Relaxed structures: amorphous Co45Fe45Nb10

A learned potential made each cell by melting and quenching, and DFT then relaxed it at 0 K.

A cell of the glass, with its volume free (Co44Fe44Nb10), relaxed in r2SCAN:
98
Lattice="10.6078 0 0 0 10.6078 0 0 0 10.6078" pbc="T T T"
Co 1.317 9.431 0.126
Co 3.132 3.407 0.254
Fe 5.382 9.82 0.316
Fe 8.947 7.168 0.394
Co 6.394 7.382 0.526
Co 0.8 3.335 0.865
Co 7.608 5.188 1.007
Co 0.674 7.283 0.952
Nb 3.399 7.821 0.983
Fe 7.644 9.461 1.012
Fe 4.973 5.547 1.198
Fe 3.169 10.535 1.442
Co 4.884 1.702 1.499
Fe 9.878 9.244 1.516
Co 0.611 0.756 1.566
Fe 9.089 3.21 1.57
Fe 2.374 5.162 1.622
Co 8.82 0.912 1.678
Fe 6.721 3.169 1.907
Fe 2.443 2.283 2.292
Nb 10.242 5.328 2.375
Co 1.448 9.116 2.449
Fe 8.065 7.085 2.463
Fe 6.615 0.569 2.597
Co 4.26 3.74 2.641
Nb 5.732 8.346 2.624
Co 3.856 6.258 3.181
Co 1.636 6.843 3.152
Fe 0.126 2.545 3.338
Fe 6.164 5.409 3.28
Co 10.088 7.876 3.37
Co 4.41 0.521 3.463
Fe 8.088 9.468 3.485
Fe 8.391 2.213 3.747
Co 3.427 8.648 3.704
Fe 10.248 0.04 3.785
Fe 2.041 0.33 3.752
Co 8.342 4.56 3.927
Fe 1.917 4.315 3.95
Co 6.001 2.686 4.158
Co 3.616 2.31 4.685
Co 5.833 9.555 4.711
Co 4.214 4.696 4.806
Co 1.361 8.632 4.799
Nb 7.667 7.184 4.874
Co 7.663 0.538 5.084
Fe 4.997 7.223 5.09
Nb 0.049 6.192 5.252
Fe 1.408 1.995 5.385
Co 2.66 6.599 5.354
Fe 9.658 9.016 5.441
Fe 3.615 10.167 5.536
Co 6.344 4.987 5.581
Fe 10.236 3.617 5.694
Co 9.68 1.305 5.895
Fe 7.504 2.863 6.06
Co 5.597 0.931 6.228
Fe 1.109 10.36 6.223
Fe 2.485 4.02 6.35
Co 8.502 5.171 6.433
Co 4.935 3.212 6.475
Fe 7.452 9.354 6.493
Fe 0.738 7.933 7.042
Co 2.969 8.439 7.016
Fe 5.233 8.778 6.981
Fe 9.017 7.424 7.193
Nb 4.405 5.939 7.334
Fe 6.721 6.821 7.321
Nb 3.132 1.262 7.502
Co 1.989 5.95 7.676
Co 9.655 9.722 7.679
Co 6.688 4.307 7.866
Fe 10.397 5.525 7.939
Fe 0.202 1.298 7.977
Fe 9.153 3.382 7.981
Nb 8.027 0.96 8.062
Fe 5.851 2.261 8.448
Co 3.843 3.634 8.513
Co 1.269 9.862 8.51
Fe 5.611 10.511 8.502
Nb 1.227 3.471 8.747
Co 8.297 5.874 8.963
Nb 7.475 8.684 9.149
Fe 2.362 7.668 9.205
Co 4.829 7.915 9.182
Fe 10.412 7.821 9.302
Fe 6.015 5.778 9.538
Fe 3.414 9.861 9.468
Co 4.154 1.438 9.945
Co 7.754 3.438 9.907
Co 3.606 5.597 9.862
Co 9.65 10.308 9.99
Fe 1.694 1.208 10.121
Fe 9.763 2.049 10.126
Co 1.327 5.588 10.139
Fe 9.779 4.715 10.288
Co 6.939 1.052 10.545
Co 5.455 3.58 10.484

A cell of the glass, with its volume free (Co46Fe46Nb10), relaxed in r2SCAN:
102
Lattice="10.7503 0 0 0 10.7503 0 0 0 10.7503" pbc="T T T"
Fe 0.29 1.133 0.088
Nb 9.999 9.251 0.198
Fe 8.631 0.716 0.28
Nb 2.137 5.343 0.436
Co 3.386 7.535 0.411
Co 4.68 5.391 0.729
Nb 2.193 9.696 0.656
Fe 9.27 2.942 0.758
Co 0.62 7.364 0.991
Fe 5.246 3.112 1.093
Fe 10.115 5.34 1.07
Fe 5.851 7.301 1.166
Nb 6.383 0.501 1.355
Nb 7.422 4.847 1.522
Fe 3.955 0.947 1.571
Co 0.742 3.343 1.615
Co 8.288 7.553 1.703
Fe 4.347 9.08 2.007
Fe 1.708 1.323 2.124
Fe 3.092 3.529 2.226
Co 8.736 9.996 2.278
Fe 9.977 1.34 2.575
Co 7.615 2.24 2.643
Fe 0.515 10.011 2.576
Co 2.094 7.915 2.712
Co 3.633 6.202 2.789
Fe 6.549 8.991 2.771
Co 9.509 3.822 2.976
Co 5.316 4.591 3.068
Fe 10.331 7.964 3.072
Nb 1 5.521 3.265
Co 2.788 10.208 3.362
Fe 5.328 2.351 3.452
Fe 8.983 6.069 3.48
Fe 6.59 6.626 3.492
Fe 5.084 10.693 3.926
Co 3.145 1.667 4.014
Fe 0.924 2.962 3.988
Co 4.03 8.187 4.209
Co 7.37 4.211 4.277
Co 8.283 8.266 4.26
Fe 7.489 10.749 4.252
Co 9.164 2.132 4.624
Fe 3.406 4.074 4.555
Fe 1.096 0.669 4.694
Fe 9.768 10.12 4.652
Fe 1.389 8.907 4.85
Fe 4.857 6.046 5.04
Co 2.334 6.65 5.128
Co 6.832 2.033 5.219
Nb 9.892 4.711 5.388
Fe 10.119 7.523 5.63
Nb 6.157 8.391 5.559
Fe 4.506 1.745 5.923
Co 1.441 4.428 5.896
Fe 7.534 6.012 5.857
Fe 3.806 9.946 5.892
Co 2.212 2.391 6.225
Fe 5.666 3.98 6.207
Co 6.224 0.064 6.429
Co 10.597 1.969 6.468
Co 8.278 3.322 6.617
Co 8.465 0.91 6.72
Co 8.236 9.368 6.69
Co 3.526 5.05 6.825
Fe 3.787 7.652 6.79
Co 10.73 10.215 6.759
Co 1.65 8.494 7.149
Co 2.238 0.272 7.193
Fe 0.987 6.259 7.229
Fe 5.561 6.23 7.503
Co 9.159 5.862 7.729
Fe 6.334 2.173 7.827
Fe 10.445 3.921 7.842
Co 5.727 9.016 8.001
Fe 4.564 0.278 8.103
Fe 3.586 2.443 8.125
Fe 7.488 7.482 8.14
Fe 7.238 4.56 8.189
Nb 9.981 8.234 8.26
Fe 1.081 1.876 8.557
Fe 2.066 4.268 8.553
Co 9.503 0.051 8.767
Co 3.029 6.454 8.795
Co 3.271 9.062 8.835
Co 8.982 2.296 8.916
Fe 7.048 0.109 9.036
Fe 1.001 10.138 9.022
Nb 4.799 4.29 9.311
Co 0.227 5.838 9.455
Co 5.053 7.417 9.531
Co 1.359 7.845 9.599
Co 2.859 0.677 9.791
Co 8.898 4.594 9.862
Co 5.02 1.622 10.018
Fe 6.832 6.018 10.041
Co 0.343 3.501 10.101
Fe 7.102 2.825 10.258
Co 8.969 6.945 10.292
Fe 4.901 9.812 10.403
Co 7.278 8.997 10.608
Co 2.694 2.815 10.668

A cell of the glass, with its volume free (Co44Fe44Nb10), relaxed in r2SCAN:
98
Lattice="10.607 0 0 0 10.607 0 0 0 10.607" pbc="T T T"
Fe 10.477 0.641 0.102
Fe 4.257 0.411 0.408
Nb 2.581 4.932 0.697
Co 5.118 4.547 0.829
Co 9.21 7.132 0.782
Fe 10.045 3.084 0.895
Co 2.535 7.434 0.995
Fe 2.012 9.908 0.988
Fe 4.412 8.897 1.245
Fe 1.887 1.832 1.286
Fe 8.14 1.462 1.441
Co 7.455 3.665 1.522
Fe 6.995 5.951 1.502
Fe 6.753 8.312 1.617
Fe 5.245 2.226 1.791
Co 8.61 9.763 1.927
Co 9.314 5.051 2.008
Fe 0.606 6.495 2.008
Fe 0.134 8.841 2.071
Co 6.182 0.049 2.195
Fe 4.612 6.703 2.185
Co 10.371 0.976 2.472
Co 3.261 3.319 2.462
Co 0.843 3.822 2.65
Fe 3.648 0.34 2.766
Co 8.894 7.325 3.128
Fe 2.546 5.803 3.23
Fe 2.626 8.274 3.217
Co 6.834 2.42 3.358
Nb 5.239 4.512 3.533
Co 1.427 10.232 3.496
Fe 9.352 2.924 3.69
Fe 4.969 8.81 3.654
Co 8.22 0.726 3.802
Co 6.513 6.845 3.764
Fe 1.644 1.921 3.898
Fe 7.838 4.916 3.909
Co 7.304 9.104 3.911
Fe 9.704 9.535 4.223
Nb 10.472 5.505 4.321
Fe 4.245 2.295 4.385
Fe 5.838 0.358 4.579
Co 2.399 4.067 4.714
Co 0.686 7.891 4.743
Co 4.226 6.507 4.768
Co 3.494 0.097 5.054
Co 10.319 1.092 5.144
Nb 6.788 2.729 5.712
Co 5.926 8.072 5.72
Fe 3.208 8.514 5.664
Fe 0.295 3.38 5.808
Fe 2.11 6.208 5.795
Nb 8.481 7.396 5.757
Co 1.314 10.152 5.849
Fe 7.936 10.345 5.999
Co 2.356 2.033 6.086
Fe 8.838 4.522 6.162
Nb 6.315 5.427 6.244
Fe 4.051 4.149 6.325
Co 4.683 1.605 6.582
Co 10.005 9.248 6.683
Co 8.999 2.135 6.832
Co 10.598 6.168 6.874
Nb 5.309 9.813 7.189
Fe 1.829 4.336 7.42
Fe 1.455 8.119 7.388
Fe 2.817 10.576 7.547
Nb 3.911 6.784 7.606
Nb 0.584 1.628 7.891
Fe 6.215 7.242 7.941
Fe 7.028 1.232 7.957
Co 7.692 8.955 8.007
Co 5.396 3.28 8.112
Co 8.288 6.04 8.075
Fe 3.113 2.5 8.247
Co 7.662 3.706 8.164
Co 9.172 0.121 8.396
Fe 10.1 4.274 8.379
Fe 9.766 7.708 8.552
Co 4.8 0.93 8.888
Co 0.718 9.795 8.912
Co 1.729 6.262 8.993
Co 3.737 4.679 9.061
Co 6.18 5.244 9.289
Fe 3.02 8.88 9.434
Fe 8.858 2.236 9.563
Co 5.335 8.813 9.554
Co 2.316 0.849 9.74
Co 1.236 3.203 9.845
Fe 7.412 7.371 9.978
Fe 6.402 2.695 10.192
Co 8.376 4.857 10.245
Nb 6.947 10.478 10.235
Fe 4.594 6.704 10.307
Fe 9.146 9.256 10.327
Fe 0.711 7.928 10.361
Co 3.869 2.681 10.498
Co 0.09 5.367 10.511

A cell of the glass, with its volume free (Co46Fe46Nb10), relaxed in r2SCAN:
102
Lattice="10.7315 0 0 0 10.7315 0 0 0 10.7315" pbc="T T T"
Co 7.85 10.303 0.234
Co 1.109 1.139 0.364
Fe 2.634 3.208 0.385
Co 0.32 7.963 0.48
Fe 4.39 7.033 0.653
Nb 1.896 5.602 0.843
Co 8.765 3.545 0.878
Fe 10.043 5.746 0.94
Fe 5.572 10.365 1.004
Fe 9.573 1.227 1.121
Co 7.208 1.744 1.054
Fe 4.699 4.736 1.25
Fe 7.61 5.696 1.218
Co 2.414 8.066 1.447
Fe 6.876 8.15 1.372
Fe 3.139 10.265 1.747
Nb 4.836 2.067 1.76
Co 0.858 9.988 1.974
Nb 0.381 3.301 2.137
Nb 9.161 9.348 2.247
Co 6.868 3.807 2.269
Co 4.74 8.563 2.314
Fe 2.346 1.645 2.419
Fe 7.128 0.16 2.715
Co 2.905 3.895 2.735
Co 0.159 7.408 2.83
Fe 9.281 4.817 2.954
Co 8.428 6.952 3.043
Fe 3.503 6.359 3.126
Fe 6.004 6.426 3.051
Co 8.582 2.365 3.171
Co 10.691 1.141 3.383
Co 4.631 10.656 3.549
Fe 5.053 4.186 3.628
Fe 1.068 5.388 3.716
Co 2.532 8.734 3.762
Fe 7.017 8.829 3.849
Co 6.344 2.049 3.956
Fe 2.19 0.257 4.3
Fe 0.193 9.674 4.267
Fe 7.436 4.572 4.444
Co 8.633 0.288 4.644
Fe 4.01 2.022 4.633
Fe 4.896 8.2 4.57
Fe 1.685 2.804 4.75
Co 9.149 8.317 4.824
Co 3.261 4.653 4.981
Co 9.633 5.941 5.035
Nb 9.953 3.438 5.139
Co 0.658 7.55 5.235
Fe 6.238 0.043 5.293
Co 5.218 5.804 5.428
Co 7.277 6.897 5.379
Co 2.943 7.208 5.526
Co 0.093 1.002 5.81
Co 7.755 2.295 5.799
Fe 5.754 3.545 5.925
Fe 3.899 10.026 5.922
Fe 1.331 5.098 6.107
Fe 7.399 9.038 6.43
Fe 1.518 9.562 6.428
Co 2.388 1.199 6.577
Fe 9.823 9.757 6.588
Co 7.839 4.852 6.776
Fe 5.184 7.698 6.805
Fe 5.22 1.329 7.037
Nb 3.484 3.468 7.146
Co 0.857 2.93 7.233
Nb 9.339 7.204 7.315
Fe 7.819 0.599 7.422
Co 10.267 4.912 7.52
Co 3.434 6.043 7.481
Co 1.211 7.015 7.456
Fe 9.219 2.747 7.633
Co 3.058 8.577 7.888
Co 5.553 9.766 7.868
Fe 5.743 5.176 8.074
Fe 6.764 2.896 8.15
Co 7.087 7.229 8.156
Fe 3.392 0.123 8.4
Nb 0.034 0.646 8.465
Fe 1.784 4.851 8.747
Co 8.495 9.486 8.735
Fe 0.304 8.683 8.789
Fe 2.108 2.071 9.039
Co 4.711 7.333 9.023
Nb 8.395 4.958 9.318
Fe 4.501 2.788 9.465
Co 0.014 6.252 9.502
Fe 6.034 0.785 9.598
Co 8.379 1.908 9.698
Co 3.953 5.09 9.749
Co 2.338 7.258 9.71
Nb 10.704 3.387 9.943
Fe 6.428 8.794 9.865
Fe 4.065 9.266 10.22
Co 6.289 6.247 10.261
Co 1.801 9.758 10.281
Fe 8.748 7.633 10.35
Fe 6.429 3.682 10.514
Co 10.117 10.032 10.532
Co 3.563 0.952 10.671
